Relaxed structures: Au(111) on TaN-ended Ta2N(−12−11) (ε-Fe2N structure)

The metal film is strained to fit the substrate, and the learned potential PET-MAD placed it. DFT then relaxed the substrate's upper half and the film's two nearest planes, with the rest of the film rigid.

The strained film alone (60 Au atoms), relaxed in r2SCAN+rVV10:
60
Lattice="7.2167 0 0 -2.8489 14.1494 0 0 0 28.9962" pbc="T T F"
Au 5.528 0.629 15.996
Au 2.931 1.573 16.001
Au 0.334 2.517 16.005
Au 4.957 3.46 16.003
Au 2.361 4.405 16.012
Au -0.237 5.35 16.007
Au 4.387 6.293 16
Au 1.79 7.24 16.011
Au -0.803 8.185 15.988
Au 3.815 9.122 15.998
Au 1.222 10.06 15.979
Au -1.373 11.008 16.002
Au 3.243 11.948 16.002
Au 0.652 12.893 15.998
Au -1.945 13.834 16.003
Au 3.911 0.294 18.522
Au 1.316 1.238 18.523
Au 5.938 2.181 18.524
Au 3.344 3.123 18.526
Au 0.748 4.068 18.523
Au 5.37 5.011 18.522
Au 2.773 5.954 18.521
Au 0.178 6.899 18.521
Au 4.798 7.841 18.52
Au 2.203 8.783 18.529
Au -0.397 9.727 18.527
Au 4.225 10.672 18.521
Au 1.63 11.614 18.522
Au -0.965 12.558 18.523
Au 3.658 13.499 18.524
Au 6.848 0.894 20.982
Au 4.253 1.837 20.982
Au 1.657 2.781 20.982
Au 6.279 3.724 20.982
Au 3.683 4.667 20.982
Au 1.088 5.61 20.982
Au 5.709 6.554 20.982
Au 3.113 7.497 20.982
Au 0.518 8.44 20.982
Au 5.139 9.384 20.982
Au 2.544 10.327 20.982
Au -0.052 11.27 20.982
Au 4.569 12.214 20.982
Au 1.974 13.157 20.982
Au -0.622 14.1 20.982
Au 5.308 0.58 23.349
Au 2.713 1.523 23.349
Au 0.117 2.466 23.349
Au 4.738 3.409 23.349
Au 2.143 4.353 23.349
Au -0.453 5.296 23.349
Au 4.168 6.239 23.349
Au 1.573 7.183 23.349
Au -1.023 8.126 23.349
Au 3.599 9.069 23.349
Au 1.003 10.012 23.349
Au -1.592 10.956 23.349
Au 3.029 11.899 23.349
Au 0.433 12.842 23.349
Au -2.162 13.786 23.349

The substrate's slab alone (24 N and 48 Ta atoms), relaxed in r2SCAN+rVV10:
72
Lattice="7.2167 0 0 -2.8489 14.1494 0 0 0 28.9962" pbc="T T F"
N 6.69 0.43 5.5
N 5.266 7.505 5.5
N -0.261 4.167 6.297
Ta -0.525 6.339 6.347
N 1.656 6.509 6.298
N -1.685 11.241 6.297
Ta -1.95 13.413 6.347
N 0.232 13.583 6.298
Ta 2.795 1.505 6.499
Ta 4.869 4.039 6.504
Ta 1.37 8.58 6.499
Ta 3.445 11.113 6.504
Ta -0.062 2.023 6.606
Ta 3.796 6.739 6.606
Ta -1.487 9.098 6.606
Ta 2.372 13.814 6.606
Ta 1.805 4.431 6.736
Ta 0.38 11.505 6.736
N 3.317 3.191 7.623
N 1.892 10.266 7.623
Ta 4.836 1.95 8.574
Ta -0.414 4.303 8.619
Ta 1.492 6.631 8.619
Ta 3.411 9.024 8.574
Ta -1.838 11.378 8.619
Ta 0.067 13.706 8.619
N -0.253 2.177 8.788
N 3.608 6.893 8.788
N -1.678 9.251 8.788
N 2.184 13.968 8.788
Ta 7.17 0.038 8.975
Ta 1.884 2.397 8.974
Ta 3.814 4.754 8.974
Ta 5.746 7.113 8.975
Ta 0.46 9.472 8.974
Ta 2.39 11.829 8.974
N 0.001 5.907 9.959
N -1.424 12.982 9.959
Ta -0.457 2.344 10.932
Ta 1.467 4.707 10.914
Ta 3.403 7.059 10.931
Ta -1.881 9.418 10.932
Ta 0.042 11.781 10.914
Ta 1.978 14.133 10.931
N 1.685 2.59 11.16
N 3.584 4.91 11.16
N 0.261 9.665 11.16
N 2.16 11.985 11.16
Ta 1.853 0.436 11.288
Ta 3.825 2.776 11.314
Ta 5.729 5.171 11.288
Ta 0.428 7.511 11.288
Ta 2.401 9.85 11.314
Ta 4.305 12.246 11.288
N 5.332 1.541 12.314
N 3.908 8.616 12.314
Ta 6.848 0.3 13.18
Ta 1.475 2.693 13.248
Ta 3.443 5.096 13.248
Ta 5.424 7.375 13.18
Ta 0.051 9.767 13.248
Ta 2.018 12.17 13.248
Ta 3.791 0.716 13.467
Ta 5.837 3.216 13.465
Ta 0.529 5.474 13.455
Ta 2.366 7.79 13.467
Ta 4.413 10.291 13.465
Ta -0.896 12.549 13.455
N 1.712 0.566 13.632
N 5.575 5.284 13.633
N 0.287 7.64 13.632
N 4.15 12.359 13.633

The strained film alone (60 Au atoms), relaxed in r2SCAN+rVV10:
60
Lattice="7.2167 0 0 -2.8489 14.1494 0 0 0 28.9962" pbc="T T F"
Au 4.634 0.658 15.632
Au 2.038 1.602 15.632
Au 6.66 2.545 15.632
Au 4.064 3.488 15.632
Au 1.469 4.431 15.632
Au 6.09 5.375 15.632
Au 3.494 6.318 15.632
Au 0.899 7.261 15.632
Au 5.52 8.205 15.632
Au 2.925 9.148 15.632
Au 0.329 10.091 15.632
Au 4.95 11.034 15.632
Au 2.355 11.978 15.632
Au -0.241 12.921 15.632
Au 4.381 13.864 15.632
Au 3.081 0.343 18.159
Au 0.485 1.287 18.159
Au 5.106 2.23 18.159
Au 2.511 3.173 18.159
Au -0.085 4.116 18.159
Au 4.537 5.06 18.159
Au 1.941 6.003 18.159
Au -0.654 6.946 18.159
Au 3.967 7.89 18.159
Au 1.371 8.833 18.159
Au -1.224 9.776 18.159
Au 3.397 10.719 18.159
Au 0.802 11.663 18.159
Au -1.794 12.606 18.159
Au 2.827 13.549 18.159
Au 1.513 0.025 20.616
Au 6.134 0.968 20.616
Au 3.538 1.911 20.616
Au 0.943 2.855 20.616
Au 5.564 3.798 20.616
Au 2.969 4.741 20.616
Au 0.373 5.684 20.616
Au 4.994 6.628 20.616
Au 2.399 7.571 20.616
Au -0.197 8.514 20.616
Au 4.425 9.458 20.616
Au 1.829 10.401 20.616
Au -0.766 11.344 20.616
Au 3.855 12.287 20.616
Au 1.259 13.231 20.616
Au 4.593 0.653 22.983
Au 1.998 1.597 22.983
Au 6.619 2.54 22.983
Au 4.024 3.483 22.983
Au 1.428 4.427 22.983
Au 6.049 5.37 22.983
Au 3.454 6.313 22.983
Au 0.858 7.257 22.983
Au 5.48 8.2 22.983
Au 2.884 9.143 22.983
Au 0.289 10.086 22.983
Au 4.91 11.03 22.983
Au 2.314 11.973 22.983
Au -0.281 12.916 22.983
Au 4.34 13.86 22.983
